Relaxed structures: Si/Si0.6875Ge0.1875Sn0.125 on Ge(001)

Each layer is strained to the substrate's lattice, and an alloy is one quasirandom cell.

A superlattice of the two layers (Ge8Si82Sn6), relaxed in r2SCAN:
96
Lattice="7.9903 0 0 0 7.9903 0 0 0 32.4985" pbc="T T T"
Si 7.961 0.023 0.624
Si 0.003 3.976 0.582
Si 3.988 4.121 0.679
Si 4.018 7.876 0.721
Si 6.01 4.016 1.944
Si 1.976 4.017 1.95
Si 1.976 7.973 1.954
Si 6.011 7.972 1.998
Si 1.999 2 3.255
Si 5.988 2.009 3.266
Si 1.962 5.993 3.292
Si 6.024 5.983 3.305
Si 0.001 2.002 4.582
Si 3.992 2.002 4.585
Si 0 5.989 4.637
Si 3.991 5.988 4.583
Si 3.994 0 5.903
Si 7.989 0.01 5.919
Si 0.001 3.985 5.924
Si 3.991 3.995 5.909
Si 1.998 0.002 7.229
Si 5.99 0.003 7.231
Si 1.998 3.99 7.231
Si 5.989 3.99 7.232
Si 1.998 1.998 8.548
Si 1.995 5.988 8.543
Si 5.993 5.991 8.548
Si 5.99 1.996 8.553
Si 0.002 1.997 9.87
Si 3.99 1.997 9.86
Si 0.002 5.987 9.869
Si 3.99 5.987 9.86
Si 3.984 -0.001 11.166
Si -0.001 3.991 11.198
Si 3.994 3.988 11.179
Si 0.008 7.986 11.183
Si 2.009 3.988 12.509
Si 5.98 3.987 12.51
Si 2.006 7.988 12.513
Si 5.981 7.988 12.463
Si 2.007 1.995 13.841
Si 5.983 1.962 13.806
Si 2.017 5.984 13.826
Si 5.971 6.016 13.791
Si 7.974 1.986 15.12
Si 7.973 5.988 15.068
Si 4.013 1.974 15.165
Si 4.012 6.003 15.172
Si 7.875 4.016 16.347
Si 4.109 3.982 16.452
Ge 0.011 7.949 16.489
Si 3.989 7.989 16.541
Sn 1.945 4.002 17.842
Si 6.045 4.005 17.813
Si 5.994 7.968 17.84
Si 2 7.96 17.906
Si 6.128 1.986 19.1
Si 5.996 5.993 19.183
Si 1.843 1.883 19.264
Si 2.007 6.079 19.343
Sn 4.035 2.069 20.544
Si 4.049 5.935 20.556
Si 7.926 1.952 20.651
Ge 7.945 6.029 20.661
Si 7.891 3.966 21.947
Si 4.11 4.12 22.01
Si 7.925 0.023 22.095
Sn 4.042 7.892 22.172
Sn 1.993 4.014 23.423
Ge 6.016 4.018 23.47
Ge 1.858 7.985 23.56
Si 6.127 7.988 23.599
Si 6.015 1.984 24.876
Si 6.037 6.022 24.891
Ge 1.986 1.952 25.004
Ge 1.965 6.049 25.022
Si 4.067 1.965 26.269
Si 7.926 2.018 26.295
Si 4.068 6.032 26.27
Si 7.926 5.975 26.292
Si 4.131 3.994 27.534
Si 7.861 4.015 27.573
Si 4.033 0.008 27.666
Ge 7.955 7.968 27.652
Sn 2.003 4.011 28.973
Si 5.995 4.014 28.993
Si 2.01 7.974 28.989
Si 5.98 7.984 29.04
Si 6.092 2.008 30.295
Si 1.885 1.876 30.368
Si 5.961 5.996 30.37
Si 2.034 6.111 30.444
Si 7.967 1.978 31.741
Ge 7.976 6.016 31.744
Sn 4.007 1.986 31.772
Si 4.012 6.019 31.773
